Relaxed structures from a DFT study of interstitial B at the perfect 60° dislocation in Si (Fd-3m)

They can include metastable forms and reference structures, such as a clean host or a free molecule. Learned potentials proposed many of the starting structures, and made any amorphous part.

The defect in the dipole's cell (BSi576, charge +1), relaxed in r2SCAN:
577
Lattice="18.2425 -18.9558 -1.0481 21.6862 18.9558 0.6063 0 0 15.3992" pbc="T T T"
Si 23.896 -0.404 -0.154
Si 17.63 -2.761 -0.059
Si 26.048 0.456 -0.066
Si 19.815 -16.202 0.006
Si 22.101 -15.404 0.02
Si 15.476 -3.598 0.005
Si 22.118 -3.555 -0.024
Si 24.334 -2.746 0
Si 15.457 -15.434 0.052
Si 15.627 -13.083 0.128
Si 22.27 -13.035 0.071
Si 17.835 -12.252 0.084
Si 24.544 -12.272 0.115
Si 17.889 -9.891 0.105
Si 24.593 -9.879 0.113
Si 20.102 -9.085 0.082
Si 13.496 -6.839 0.142
Si 20.054 -6.719 0.053
Si 26.848 -6.66 0.137
Si 15.64 -5.953 0.083
Si 22.268 -5.922 0.056
Si 11.299 -3.175 0.14
Si 13.532 -9.16 0.169
Si 26.847 -9.079 0.176
Si 29.093 -5.772 0.223
Si 29.089 -3.299 0.163
Si 11.332 -9.902 0.336
Si 10.894 -0.927 0.329
Si 31.502 -2.635 0.351
Si 9.129 -6.145 0.475
Si 38.788 -0.425 0.514
Si 32.143 -0.316 0.506
Si 34.441 0.411 0.513
Si 6.914 -6.791 0.599
Si 9.145 -3.859 0.589
Si 34.917 2.736 0.714
Si 4.993 -2.746 0.754
Si 30.76 3.806 0.897
Si 33.008 6.744 0.871
Si 5.434 -0.41 0.967
Si 7.708 0.312 1.037
Si 1.137 0.41 0.972
Si 30.79 6.092 0.999
Si 8.399 2.621 1.134
Si 28.599 9.859 1.129
Si 28.715 2.813 1.297
Si 10.842 3.291 1.345
Si 10.84 5.744 1.302
Si 26.471 6.753 1.283
Si 13.085 9.059 1.325
Si 26.413 9.086 1.279
Si 24.304 13.063 1.343
Si 17.677 5.912 1.439
Si 24.306 5.921 1.39
Si 13.094 6.634 1.367
Si 19.89 6.708 1.434
Si 19.836 9.073 1.402
Si 15.34 9.863 1.38
Si 22.048 9.877 1.373
Si 22.096 12.238 1.394
Si 15.384 12.259 1.379
Si 17.658 13.021 1.414
Si 24.461 15.416 1.418
B 29.092 0.852 1.463
Si 15.626 2.726 1.502
Si 22.325 2.738 1.547
Si 17.838 3.546 1.522
Si 24.482 3.569 1.48
Si 17.824 15.391 1.464
Si 20.11 16.187 1.473
Si 13.979 -0.454 1.677
Si 20.555 -0.413 1.734
Si 16.12 0.389 1.669
Si 22.742 0.396 1.742
Si 18.743 -15.402 1.938
Si 18.759 -3.566 1.883
Si 14.378 -2.805 1.923
Si 20.948 -2.762 1.876
Si 27.398 -0.163 1.869
Si 16.502 -16.239 1.958
Si 18.925 -13.04 1.999
Si 21.165 -12.236 1.995
Si 21.223 -9.865 2.007
Si 16.792 -9.1 2.033
Si 23.463 -9.073 2.027
Si 16.738 -6.745 2.01
Si 23.434 -6.688 1.993
Si 18.925 -5.928 1.968
Si 25.672 -5.865 2.033
Si 12.363 -3.907 2.045
Si 25.579 -3.47 1.956
Si 27.815 -2.543 2.03
Si 14.564 -12.269 2.06
Si 14.606 -9.931 2.091
Si 27.975 -9.924 2.119
Si 12.435 -6.19 2.118
Si 30.227 -6.638 2.155
Si 10.235 -9.17 2.296
Si 32.51 -5.88 2.251
Si 32.624 -3.489 2.284
Si 34.972 -2.76 2.346
Si 30.978 0.696 2.299
Si 10.23 -6.869 2.361
Si 35.463 -0.425 2.43
Si 37.743 0.379 2.446
Si 5.867 -5.967 2.544
Si 8.128 -2.951 2.546
Si 5.942 -3.64 2.648
Si 33.927 3.598 2.662
Si 10.847 -0.894 2.775
Si 31.728 2.893 2.761
Si 34.043 5.928 2.771
Si 2.186 -0.397 2.896
Si 4.474 0.406 2.934
Si 8.569 -0.668 2.958
Si 4.95 2.743 2.994
Si 29.711 6.817 2.965
Si 29.695 9.119 3.028
Si 7.297 3.466 3.061
Si 7.419 5.857 3.096
Si 27.564 5.977 3.197
Si 9.708 6.598 3.204
Si 11.966 9.893 3.238
Si 25.321 9.906 3.197
Si 25.352 12.24 3.246
Si 12.15 2.626 3.326
Si 27.69 3.64 3.257
Si 14.285 5.877 3.313
Si 16.52 6.692 3.35
Si 23.2 6.721 3.311
Si 16.479 9.073 3.314
Si 23.14 9.077 3.288
Si 18.718 9.86 3.325
Si 18.769 12.23 3.336
Si 21.01 13.031 3.326
Si 25.571 2.786 3.437
Si 14.399 3.495 3.39
Si 21.189 3.552 3.449
Si 21.012 5.912 3.362
Si 21.187 15.392 3.388
Si 23.431 16.221 3.366
Si 12.692 0.307 3.504
Si 19.001 2.747 3.468
Si 17.231 -0.42 3.635
Si 19.401 0.4 3.631
Si 23.944 -0.394 3.694
Si 26.111 0.482 3.727
Si 15.489 -3.599 3.85
Si 22.118 -3.552 3.822
Si 17.639 -2.764 3.797
Si 24.337 -2.741 3.847
Si 19.812 -16.2 3.854
Si 15.453 -15.436 3.892
Si 22.096 -15.396 3.867
Si 22.269 -13.029 3.919
Si 17.835 -12.254 3.931
Si 20.102 -9.085 3.929
Si 20.054 -6.718 3.898
Si 15.643 -5.955 3.938
Si 22.269 -5.92 3.902
Si 11.221 -2.996 3.852
Si 15.624 -13.082 3.967
Si 24.544 -12.265 3.961
Si 17.889 -9.892 3.952
Si 24.594 -9.871 3.961
Si 13.542 -9.183 4.048
Si 26.851 -9.073 4.023
Si 13.513 -6.872 4.046
Si 26.845 -6.647 3.981
Si 29.096 -5.762 4.047
Si 29.086 -3.312 3.995
Si 11.336 -9.909 4.192
Si 31.503 -2.634 4.201
Si 32.024 -0.288 4.197
Si 9.138 -6.097 4.312
Si 34.373 0.404 4.326
Si 6.924 -6.76 4.44
Si 9.138 -3.799 4.413
Si 38.789 -0.429 4.36
Si 5.017 -2.747 4.618
Si 34.912 2.724 4.552
Si 33.009 6.739 4.728
Si 1.121 0.413 4.812
Si 30.793 3.778 4.751
Si 5.534 -0.421 4.856
Si 30.796 6.074 4.856
Si 7.878 0.292 4.974
Si 8.432 2.627 4.995
Si 28.601 9.887 4.972
Si 26.44 6.824 5.085
Si 26.401 9.142 5.103
Si 10.858 3.299 5.205
Si 10.848 5.748 5.157
Si 24.298 5.942 5.238
Si 13.1 6.633 5.222
Si 13.089 9.055 5.18
Si 15.343 9.862 5.232
Si 22.048 9.88 5.217
Si 22.097 12.241 5.241
Si 15.388 12.256 5.23
Si 24.31 13.06 5.191
Si 15.615 2.726 5.348
Si 28.707 2.952 5.271
Si 24.458 3.591 5.335
Si 17.674 5.91 5.288
Si 19.888 6.706 5.282
Si 19.836 9.073 5.25
Si 17.662 13.018 5.264
Si 17.827 15.386 5.312
Si 24.476 15.416 5.274
Si 20.111 16.184 5.321
Si 22.31 2.749 5.391
Si 17.832 3.541 5.37
Si 13.848 -0.499 5.498
Si 16.018 0.379 5.502
Si 20.563 -0.41 5.569
Si 22.733 0.407 5.562
Si 18.766 -3.567 5.735
Si 20.953 -2.759 5.725
Si 27.238 -0.324 5.725
Si 16.498 -16.237 5.804
Si 18.741 -15.406 5.788
Si 18.922 -13.044 5.849
Si 21.162 -12.241 5.847
Si 23.42 -6.703 5.843
Si 18.935 -5.927 5.819
Si 12.291 -3.736 5.808
Si 25.547 -3.507 5.81
Si 14.38 -2.807 5.76
Si 14.59 -12.276 5.915
Si 21.217 -9.871 5.857
Si 16.802 -9.095 5.884
Si 23.457 -9.084 5.877
Si 16.75 -6.739 5.86
Si 12.389 -6.06 5.933
Si 25.656 -5.89 5.886
Si 27.795 -2.64 5.879
Si 14.629 -9.949 5.951
Si 27.975 -9.914 5.969
Si 30.227 -6.611 6.001
Si 10.24 -9.144 6.137
Si 32.516 -5.869 6.099
Si 32.634 -3.478 6.131
Si 10.223 -6.842 6.201
Si 34.979 -2.758 6.191
Si 35.447 -0.42 6.244
Si 31.366 0.642 6.235
Si 37.736 0.381 6.282
Si 5.884 -5.955 6.398
Si 8.191 -2.947 6.42
Si 29.089 0.883 6.415
Si 5.986 -3.626 6.511
Si 33.988 3.621 6.518
Si 31.802 2.929 6.621
Si 34.07 5.946 6.623
Si 2.163 -0.398 6.725
Si 4.432 0.416 6.743
Si 4.946 2.748 6.834
Si 29.707 6.848 6.802
Si 8.771 -0.722 6.915
Si 7.296 3.481 6.901
Si 7.417 5.868 6.941
Si 29.701 9.147 6.868
Si 27.5 6.167 7.028
Si 27.577 3.884 7.071
Si 9.708 6.607 7.052
Si 23.139 9.093 7.136
Si 11.964 9.909 7.082
Si 25.324 9.916 7.052
Si 25.363 12.251 7.098
Si 12.156 2.596 7.185
Si 14.399 3.484 7.246
Si 14.286 5.868 7.167
Si 21.013 5.917 7.212
Si 16.52 6.689 7.202
Si 23.195 6.743 7.158
Si 16.48 9.07 7.165
Si 18.719 9.858 7.176
Si 18.768 12.228 7.187
Si 21.009 13.026 7.177
Si 21.181 15.388 7.236
Si 23.42 16.216 7.21
Si 18.998 2.749 7.317
Si 25.561 2.79 7.265
Si 21.185 3.555 7.302
Si 12.759 0.283 7.428
Si 17.226 -0.415 7.451
Si 23.831 -0.4 7.539
Si 19.405 0.401 7.462
Si 17.631 -2.758 7.639
Si 25.971 0.444 7.562
Si 19.815 -16.203 7.705
Si 22.101 -15.403 7.719
Si 15.479 -3.593 7.704
Si 22.112 -3.556 7.674
Si 24.323 -2.737 7.699
Si 15.473 -15.435 7.753
Si 15.634 -13.083 7.828
Si 22.271 -13.033 7.771
Si 17.84 -12.251 7.783
Si 24.546 -12.269 7.814
Si 17.891 -9.89 7.804
Si 24.595 -9.873 7.813
Si 20.103 -9.084 7.782
Si 13.502 -6.829 7.841
Si 20.053 -6.719 7.752
Si 26.845 -6.645 7.835
Si 15.645 -5.947 7.782
Si 22.266 -5.923 7.755
Si 11.301 -3.171 7.84
Si 13.542 -9.148 7.867
Si 26.851 -9.072 7.876
Si 29.097 -5.753 7.906
Si 29.093 -3.296 7.866
Si 11.343 -9.879 8.035
Si 10.895 -0.923 8.029
Si 31.536 -2.632 8.06
Si 9.131 -6.136 8.174
Si 38.786 -0.425 8.209
Si 32.222 -0.323 8.164
Si 34.496 0.39 8.217
Si 6.915 -6.778 8.297
Si 9.147 -3.853 8.288
Si 34.942 2.726 8.413
Si 4.993 -2.747 8.454
Si 30.8 3.844 8.574
Si 33.025 6.772 8.567
Si 5.431 -0.41 8.666
Si 7.707 0.312 8.737
Si 1.137 0.408 8.669
Si 30.811 6.128 8.69
Si 8.398 2.621 8.834
Si 28.597 9.875 8.826
Si 29.049 0.924 8.86
Si 28.637 3.176 8.979
Si 10.843 3.292 9.045
Si 10.841 5.745 9.001
Si 26.419 6.857 8.981
Si 13.087 9.062 9.025
Si 26.389 9.163 8.978
Si 24.307 13.056 9.044
Si 17.68 5.914 9.139
Si 24.285 5.954 9.083
Si 13.096 6.635 9.067
Si 19.893 6.709 9.134
Si 19.838 9.075 9.102
Si 15.343 9.865 9.081
Si 22.05 9.88 9.073
Si 22.096 12.24 9.094
Si 15.386 12.262 9.082
Si 17.662 13.022 9.115
Si 24.462 15.411 9.118
Si 15.629 2.726 9.204
Si 22.308 2.749 9.244
Si 17.839 3.548 9.224
Si 24.451 3.607 9.163
Si 17.828 15.391 9.165
Si 20.114 16.187 9.173
Si 13.983 -0.451 9.377
Si 20.542 -0.408 9.437
Si 16.125 0.391 9.371
Si 22.72 0.407 9.449
Si 27.197 -0.269 9.527
Si 18.747 -15.402 9.64
Si 18.759 -3.563 9.582
Si 14.381 -2.801 9.623
Si 20.947 -2.756 9.576
Si 16.51 -16.239 9.664
Si 18.926 -13.04 9.7
Si 21.165 -12.237 9.696
Si 21.221 -9.867 9.707
Si 16.798 -9.096 9.733
Si 23.46 -9.077 9.728
Si 16.741 -6.741 9.71
Si 23.426 -6.695 9.693
Si 18.927 -5.925 9.668
Si 25.661 -5.877 9.737
Si 12.366 -3.901 9.745
Si 25.553 -3.488 9.66
Si 27.791 -2.589 9.734
Si 14.576 -12.261 9.758
Si 14.613 -9.923 9.79
Si 27.974 -9.921 9.819
Si 12.44 -6.182 9.817
Si 30.225 -6.617 9.856
Si 10.241 -9.154 9.995
Si 32.514 -5.872 9.957
Si 32.631 -3.481 9.999
Si 31.155 0.703 10
Si 10.234 -6.856 10.062
Si 34.98 -2.759 10.05
Si 35.492 -0.429 10.143
Si 5.867 -5.964 10.247
Si 8.129 -2.949 10.248
Si 37.759 0.378 10.154
Si 5.942 -3.638 10.35
Si 31.758 2.935 10.444
Si 33.959 3.613 10.35
Si 10.848 -0.892 10.475
Si 34.058 5.942 10.463
Si 2.182 -0.4 10.597
Si 4.471 0.405 10.634
Si 8.568 -0.666 10.658
Si 4.948 2.743 10.694
Si 29.717 6.846 10.655
Si 29.701 9.143 10.724
Si 7.296 3.466 10.76
Si 7.419 5.857 10.796
Si 27.607 3.835 10.945
Si 27.525 6.129 10.886
Si 9.709 6.6 10.902
Si 11.963 9.904 10.932
Si 25.318 9.916 10.927
Si 12.151 2.626 11.026
Si 14.287 5.877 11.013
Si 23.196 6.731 11.019
Si 16.481 9.073 11.015
Si 23.137 9.084 10.994
Si 18.72 9.86 11.027
Si 18.77 12.23 11.039
Si 25.35 12.247 10.961
Si 21.012 13.029 11.029
Si 25.55 2.831 11.099
Si 14.401 3.494 11.091
Si 21.011 5.916 11.068
Si 16.522 6.692 11.051
Si 21.187 15.391 11.09
Si 23.433 16.216 11.069
Si 12.694 0.308 11.204
Si 19.001 2.748 11.173
Si 21.188 3.556 11.157
Si 17.234 -0.419 11.34
Si 19.403 0.402 11.341
Si 23.929 -0.371 11.401
Si 26.079 0.546 11.438
Si 22.121 -3.542 11.521
Si 17.641 -2.763 11.498
Si 19.813 -16.2 11.558
Si 15.459 -15.428 11.595
Si 22.096 -15.396 11.569
Si 22.269 -13.03 11.62
Si 17.839 -12.25 11.632
Si 20.104 -9.081 11.63
Si 20.057 -6.713 11.599
Si 15.645 -5.953 11.639
Si 22.272 -5.914 11.604
Si 15.491 -3.598 11.55
Si 11.222 -2.994 11.553
Si 24.337 -2.723 11.553
Si 15.628 -13.075 11.668
Si 24.543 -12.266 11.661
Si 17.891 -9.888 11.652
Si 24.593 -9.874 11.661
Si 13.545 -9.18 11.746
Si 26.849 -9.076 11.724
Si 13.515 -6.87 11.746
Si 26.841 -6.652 11.684
Si 29.073 -3.312 11.706
Si 29.089 -5.76 11.756
Si 11.339 -9.904 11.889
Si 31.484 -2.637 11.909
Si 32.057 -0.298 11.946
Si 9.139 -6.097 12.014
Si 34.406 0.416 12.039
Si 6.924 -6.76 12.143
Si 9.139 -3.799 12.114
Si 38.791 -0.43 12.072
Si 5.017 -2.747 12.32
Si 34.921 2.735 12.25
Si 30.793 3.802 12.423
Si 33.016 6.746 12.419
Si 1.122 0.414 12.517
Si 30.801 6.094 12.544
Si 5.532 -0.422 12.557
Si 29.183 0.702 12.57
Si 7.877 0.291 12.674
Si 8.431 2.627 12.695
Si 28.603 9.887 12.676
Si 28.682 2.979 12.795
Si 26.449 6.818 12.845
Si 26.406 9.137 12.837
Si 10.858 3.299 12.904
Si 10.847 5.749 12.856
Si 24.3 5.943 12.943
Si 13.099 6.636 12.917
Si 13.087 9.061 12.876
Si 15.342 9.862 12.932
Si 22.049 9.877 12.926
Si 22.098 12.239 12.947
Si 15.386 12.256 12.935
Si 24.31 13.059 12.906
Si 15.615 2.725 13.05
Si 24.466 3.594 13.034
Si 17.675 5.909 12.99
Si 19.889 6.705 12.988
Si 19.836 9.072 12.954
Si 17.661 13.018 12.967
Si 17.828 15.385 13.019
Si 24.476 15.415 12.981
Si 20.111 16.183 13.024
Si 22.318 2.751 13.097
Si 17.834 3.54 13.074
Si 13.847 -0.5 13.199
Si 16.016 0.377 13.205
Si 20.575 -0.408 13.28
Si 22.749 0.412 13.287
Si 18.768 -3.566 13.436
Si 20.956 -2.758 13.428
Si 16.495 -16.236 13.508
Si 18.739 -15.405 13.491
Si 21.161 -12.243 13.547
Si 23.42 -6.707 13.544
Si 18.936 -5.927 13.52
Si 12.289 -3.74 13.509
Si 25.549 -3.518 13.507
Si 14.378 -2.81 13.461
Si 27.3 -0.349 13.487
Si 18.92 -13.044 13.55
Si 14.583 -12.279 13.614
Si 21.216 -9.873 13.558
Si 16.8 -9.096 13.584
Si 23.455 -9.087 13.578
Si 16.749 -6.74 13.56
Si 12.386 -6.066 13.633
Si 25.655 -5.9 13.591
Si 27.8 -2.665 13.602
Si 14.626 -9.952 13.651
Si 27.974 -9.917 13.669
Si 30.22 -6.616 13.711
Si 10.236 -9.157 13.837
Si 32.507 -5.869 13.799
Si 32.627 -3.476 13.835
Si 10.22 -6.852 13.902
Si 34.972 -2.752 13.894
Si 31.271 0.701 13.941
Si 35.443 -0.415 13.964
Si 37.733 0.382 13.994
Si 5.884 -5.959 14.102
Si 8.19 -2.949 14.121
Si 5.986 -3.629 14.213
Si 33.968 3.615 14.208
Si 31.76 2.963 14.327
Si 34.06 5.94 14.319
Si 2.165 -0.395 14.428
Si 4.434 0.417 14.444
Si 4.947 2.748 14.535
Si 29.711 6.829 14.502
Si 8.77 -0.723 14.615
Si 7.296 3.481 14.601
Si 7.417 5.867 14.641
Si 29.696 9.13 14.57
Si 27.553 6.009 14.731
Si 27.675 3.686 14.796
Si 9.708 6.606 14.751
Si 23.143 9.082 14.844
Si 11.963 9.908 14.781
Si 25.332 9.901 14.779
Si 25.366 12.241 14.812
Si 12.153 2.595 14.885
Si 14.396 3.485 14.944
Si 14.283 5.87 14.865
Si 21.017 5.913 14.917
Si 16.517 6.687 14.901
Si 23.204 6.728 14.871
Si 16.478 9.068 14.865
Si 18.716 9.857 14.877
Si 18.767 12.227 14.889
Si 21.007 13.026 14.879
Si 21.18 15.387 14.939
Si 23.418 16.221 14.912
Si 29.252 -0.049 15.049
Si 19.004 2.746 15.02
Si 25.575 2.769 14.958
Si 21.193 3.551 15.008
Si 12.756 0.282 15.127
Si 17.225 -0.417 15.153
Si 19.406 0.398 15.166
